Relaxed structures: P42/nmc ZrO2(100) on R-3c Ba3W2O9(01-12)

4 cells of ZrO2(100) on 1 of Ba3W2O9(01-12), with [010] along [01-1-1]; the film is strained by +3.4% and −2.9% in the plane and −1.0% along its normal. The learned potential PET-MAD placed the film on the substrate, for up to three pairs of terminations. DFT then relaxed up to 6 Å on each side of the interface, with the rest of the substrate held and the rest of the film rigid, and the same atoms of each slab alone.

The interface (24 Ba, 160 O, 16 W and 44 Zr atoms), relaxed in r2SCAN+rVV10:
244
Lattice="7.4355 0 0 0 10.1004 0 0 0 56" pbc="T T F"
O 0.381 1.061 7.386
O 4.097 3.995 7.383
O 5.286 6.638 8.19
O 1.572 8.513 8.19
Ba 5.264 1.65 8.382
Ba 1.543 3.405 8.38
W 0.996 0.012 8.715
W 4.714 5.038 8.716
O 2.638 0.845 8.977
O 6.358 4.207 8.976
O 2.86 5.703 9.172
O 6.577 9.451 9.17
Ba 0.081 6.855 9.945
Ba 3.799 8.298 9.944
O 0.157 1.526 10.04
O 3.875 3.525 10.037
O 4.876 5.76 10.716
O 1.159 9.39 10.716
O 5.101 0.82 10.89
O 1.382 4.233 10.888
W 6.721 0.026 11.145
W 3.002 5.028 11.144
Ba 2.436 1.629 11.748
Ba 6.155 3.424 11.749
O 2.516 6.691 11.701
O 6.231 8.463 11.698
O 7.344 0.786 12.659
O 3.624 4.264 12.659
O 7.287 5.863 12.798
O 3.57 9.287 12.798
Ba 4.75 6.717 13.647
Ba 1.032 8.433 13.647
O 4.693 1.64 13.687
O 0.975 3.41 13.687
W 4.206 0 14.29
W 0.488 5.05 14.29
O 2.296 0.737 14.646
O 6.014 4.313 14.646
O 2.079 5.877 14.561
O 5.797 9.274 14.561
Ba 7.015 1.716 15.438
Ba 3.297 3.334 15.438
O 7.015 6.524 15.438
O 3.297 8.627 15.438
O 4.298 0.737 16.23
O 0.58 4.313 16.23
O 4.515 5.877 16.316
O 0.797 9.274 16.316
W 2.388 0 16.587
W 6.106 5.05 16.587
O 1.901 1.64 17.19
O 5.619 3.41 17.19
Ba 1.844 6.717 17.23
Ba 5.562 8.433 17.23
O 6.742 5.863 18.078
O 3.025 9.287 18.078
O 6.712 0.813 18.225
O 2.994 4.237 18.225
Ba 4.175 1.667 19.074
Ba 0.457 3.383 19.074
O 4.117 6.69 19.114
O 0.4 8.461 19.114
W 7.348 0 19.717
W 3.63 5.05 19.717
O 1.504 0.827 19.987
O 5.222 4.223 19.987
O 1.721 5.787 20.073
O 5.439 9.364 20.073
O 6.439 1.474 20.865
O 2.722 3.576 20.865
Ba 6.439 6.766 20.865
Ba 2.722 8.384 20.865
O 3.94 0.827 21.743
O 0.222 4.223 21.743
O 3.723 5.787 21.657
O 0.005 9.364 21.657
W 5.531 0 22.014
W 1.813 5.05 22.014
O 1.326 6.69 22.617
O 5.044 8.461 22.617
Ba 1.269 1.667 22.657
Ba 4.986 3.383 22.657
O 6.162 0.819 23.502
O 2.449 4.232 23.501
O 6.106 5.894 23.685
O 2.371 9.255 23.7
O 3.483 1.582 24.541
O 7.226 3.464 24.53
Ba 3.602 6.687 24.543
Ba 7.31 8.456 24.555
W 6.795 5.114 25.172
W 3.062 10.03 25.188
O 0.954 5.907 25.41
O 4.661 9.245 25.418
O 1.063 0.73 25.539
O 4.811 4.312 25.515
Ba 5.862 1.74 26.212
Ba 2.152 3.32 26.219
O 5.857 6.516 26.329
O 2.126 8.635 26.347
O 3.112 0.781 27.029
O 6.848 4.274 27.021
O 3.379 5.774 27.314
W 4.97 4.872 27.448
O 7.078 9.378 27.379
W 1.232 0.196 27.464
O 0.683 1.777 28.002
O 4.411 3.29 27.977
Ba 4.291 8.175 28.237
Ba 0.613 6.986 28.265
O 5.683 5.709 28.956
O 1.958 9.457 28.967
O 3.206 6.591 30.306
O 7.051 8.524 30.501
O 4.179 1.296 30.641
O 0.44 3.658 30.727
O 0.422 6.137 30.767
O 4.157 8.946 30.763
Zr 2.424 0.162 30.87
O 4.146 4.084 30.922
Zr 6.178 4.877 30.852
O 0.431 0.924 30.989
Zr 2.197 5.039 31.02
Zr 5.941 0.017 31.064
O 5.697 6.351 32.223
Zr 3.907 7.51 32.22
Zr 4.145 2.603 32.35
Zr 0.167 7.577 32.306
O 1.988 8.85 32.251
Zr 0.437 2.406 32.506
O 2.424 1.318 32.608
O 2.216 3.752 32.626
O 6.094 3.768 32.561
O 5.889 1.336 32.655
O 2.223 6.307 32.655
O 5.884 8.855 32.683
O 0.244 5.925 34.239
O 3.757 8.255 34.158
O 0.401 0.884 34.271
O 4.198 3.259 34.288
O 0.389 8.441 34.292
Zr 2.259 9.863 34.319
O 0.39 3.407 34.369
Zr 2.1 4.928 34.38
Zr 5.866 4.851 34.383
Zr 6.022 9.998 34.405
O 4.063 5.751 34.477
O 4.099 0.634 34.557
O 2.204 1.299 36.092
O 5.922 1.299 36.092
Zr 0.346 2.29 36.091
Zr 4.064 2.29 36.091
O 2.205 3.804 36.091
O 5.923 3.804 36.091
O 2.204 6.349 36.092
O 5.922 6.349 36.092
Zr 0.346 7.34 36.091
Zr 4.064 7.34 36.091
O 2.205 8.855 36.091
O 5.923 8.855 36.091
O 0.346 0.783 37.872
O 4.064 0.783 37.872
O 0.346 3.328 37.872
O 4.063 3.328 37.872
Zr 2.204 4.842 37.873
Zr 5.922 4.842 37.873
O 0.346 5.833 37.872
O 4.064 5.833 37.872
O 0.346 8.378 37.872
O 4.063 8.378 37.872
Zr 2.204 9.892 37.873
Zr 5.922 9.892 37.873
O 2.204 1.299 39.653
O 5.922 1.299 39.653
Zr 0.346 2.29 39.653
Zr 4.064 2.29 39.653
O 2.205 3.804 39.653
O 5.923 3.804 39.653
O 2.204 6.349 39.653
O 5.922 6.349 39.653
Zr 0.346 7.34 39.653
Zr 4.064 7.34 39.653
O 2.205 8.855 39.653
O 5.923 8.855 39.653
O 0.346 0.783 41.433
O 4.064 0.783 41.433
O 0.346 3.328 41.434
O 4.063 3.328 41.434
Zr 2.204 4.842 41.434
Zr 5.922 4.842 41.434
O 0.346 5.833 41.433
O 4.064 5.833 41.433
O 0.346 8.378 41.434
O 4.063 8.378 41.434
Zr 2.204 9.892 41.434
Zr 5.922 9.892 41.434
O 2.204 1.299 43.215
O 5.922 1.299 43.215
Zr 0.346 2.29 43.214
Zr 4.064 2.29 43.214
O 2.205 3.804 43.214
O 5.923 3.804 43.214
O 2.204 6.349 43.215
O 5.922 6.349 43.215
Zr 0.346 7.34 43.214
Zr 4.064 7.34 43.214
O 2.205 8.855 43.214
O 5.923 8.855 43.214
O 0.341 0.763 44.905
O 4.059 0.763 44.905
Zr 2.194 4.889 44.903
Zr 5.912 4.889 44.903
O 0.341 5.813 44.905
O 4.059 5.813 44.905
Zr 2.194 9.94 44.903
Zr 5.912 9.94 44.903
O 0.357 3.312 45.018
O 4.074 3.312 45.018
O 0.357 8.362 45.018
O 4.074 8.362 45.018
O 2.203 1.389 46.787
O 5.921 1.389 46.787
O 2.212 3.876 46.773
O 5.93 3.876 46.773
O 2.203 6.439 46.787
O 5.921 6.439 46.787
O 2.212 8.926 46.773
O 5.93 8.926 46.773
Zr 0.349 2.549 47
Zr 4.066 2.549 47
Zr 0.349 7.599 47
Zr 4.066 7.599 47
Zr 2.202 0.062 48.323
Zr 5.919 0.062 48.323
Zr 2.202 5.112 48.323
Zr 5.919 5.112 48.323
O 0.344 1.145 48.605
O 4.062 1.145 48.605
O 0.354 3.797 48.578
O 4.072 3.797 48.578
O 0.344 6.196 48.605
O 4.062 6.196 48.605
O 0.354 8.847 48.578
O 4.072 8.847 48.578

The strained slab of P42/nmc ZrO2(100) alone (88 O and 44 Zr atoms), relaxed in r2SCAN+rVV10:
132
Lattice="7.4355 0 0 0 10.1004 0 0 0 32" pbc="T T F"
O 0.47 1.161 7.032
O 0.24 6.212 7.032
O 4.695 3.327 7.057
O 0.407 3.783 7.096
O 3.449 8.377 7.057
O 0.304 8.833 7.096
O 4.161 0.763 7.206
O 3.984 5.814 7.206
Zr 6.141 0.135 7.311
Zr 2.004 5.185 7.311
Zr 5.927 4.904 7.389
Zr 2.218 9.955 7.389
Zr 4.189 2.392 8.746
Zr 0.515 2.515 8.683
Zr 3.957 7.442 8.746
Zr 0.196 7.566 8.683
O 2.382 3.841 8.754
O 5.764 8.892 8.754
O 2.292 1.325 8.908
O 6.121 1.34 8.925
O 2.025 6.39 8.925
O 5.853 6.375 8.908
O 6.121 3.828 9.062
O 2.025 8.878 9.063
O 0.662 3.193 10.63
O 0.048 8.243 10.63
O 4.141 0.86 10.684
O 4.092 3.381 10.657
Zr 2.16 4.83 10.726
O 4.004 5.91 10.684
O 4.054 8.431 10.657
Zr 5.985 9.881 10.726
O 0.392 0.659 10.839
Zr 5.811 4.946 10.771
O 0.318 5.71 10.838
Zr 2.334 9.997 10.771
O 2.213 1.303 12.463
O 5.931 1.303 12.463
Zr 0.355 2.294 12.462
Zr 4.073 2.294 12.462
O 2.214 3.809 12.462
O 5.932 3.809 12.462
O 2.213 6.354 12.463
O 5.931 6.354 12.463
Zr 0.355 7.345 12.462
Zr 4.073 7.345 12.462
O 2.214 8.859 12.462
O 5.932 8.859 12.462
O 0.355 0.788 14.243
O 4.073 0.788 14.243
O 0.355 3.333 14.243
O 4.072 3.333 14.243
Zr 2.213 4.847 14.243
Zr 5.931 4.847 14.243
O 0.355 5.838 14.243
O 4.073 5.838 14.243
O 0.355 8.383 14.243
O 4.072 8.383 14.243
Zr 2.213 9.897 14.243
Zr 5.931 9.897 14.243
O 2.213 1.303 16.024
O 5.931 1.303 16.024
Zr 0.355 2.294 16.023
Zr 4.073 2.294 16.023
O 2.214 3.809 16.023
O 5.932 3.809 16.023
O 2.213 6.354 16.024
O 5.931 6.354 16.024
Zr 0.355 7.345 16.023
Zr 4.073 7.345 16.023
O 2.214 8.859 16.023
O 5.932 8.859 16.023
O 0.355 0.788 17.804
O 4.073 0.788 17.804
O 0.355 3.333 17.805
O 4.072 3.333 17.805
Zr 2.213 4.847 17.805
Zr 5.931 4.847 17.805
O 0.355 5.838 17.804
O 4.073 5.838 17.804
O 0.355 8.383 17.805
O 4.072 8.383 17.805
Zr 2.213 9.897 17.805
Zr 5.931 9.897 17.805
O 2.213 1.303 19.586
O 5.931 1.303 19.586
Zr 0.355 2.294 19.585
Zr 4.073 2.294 19.585
O 2.214 3.809 19.585
O 5.932 3.809 19.585
O 2.213 6.354 19.586
O 5.931 6.354 19.586
Zr 0.355 7.345 19.585
Zr 4.073 7.345 19.585
O 2.214 8.859 19.585
O 5.932 8.859 19.585
O 0.35 0.767 21.276
O 4.068 0.767 21.276
Zr 2.203 4.894 21.274
Zr 5.921 4.894 21.274
O 0.35 5.817 21.276
O 4.068 5.817 21.276
Zr 2.203 9.944 21.274
Zr 5.921 9.944 21.274
O 0.366 3.316 21.389
O 4.084 3.316 21.389
O 0.366 8.367 21.389
O 4.084 8.367 21.389
O 2.221 3.881 23.144
O 5.939 3.881 23.144
O 2.221 8.931 23.144
O 5.939 8.931 23.144
O 2.212 1.394 23.158
O 5.93 1.394 23.158
O 2.212 6.444 23.158
O 5.93 6.444 23.158
Zr 0.358 2.553 23.37
Zr 4.075 2.553 23.37
Zr 0.358 7.604 23.37
Zr 4.075 7.604 23.37
Zr 2.211 0.067 24.694
Zr 5.929 0.067 24.694
Zr 2.211 5.117 24.694
Zr 5.929 5.117 24.694
O 0.363 3.802 24.949
O 4.081 3.802 24.949
O 0.363 8.852 24.949
O 4.081 8.852 24.949
O 0.353 1.15 24.976
O 4.071 1.15 24.976
O 0.353 6.2 24.976
O 4.071 6.2 24.976
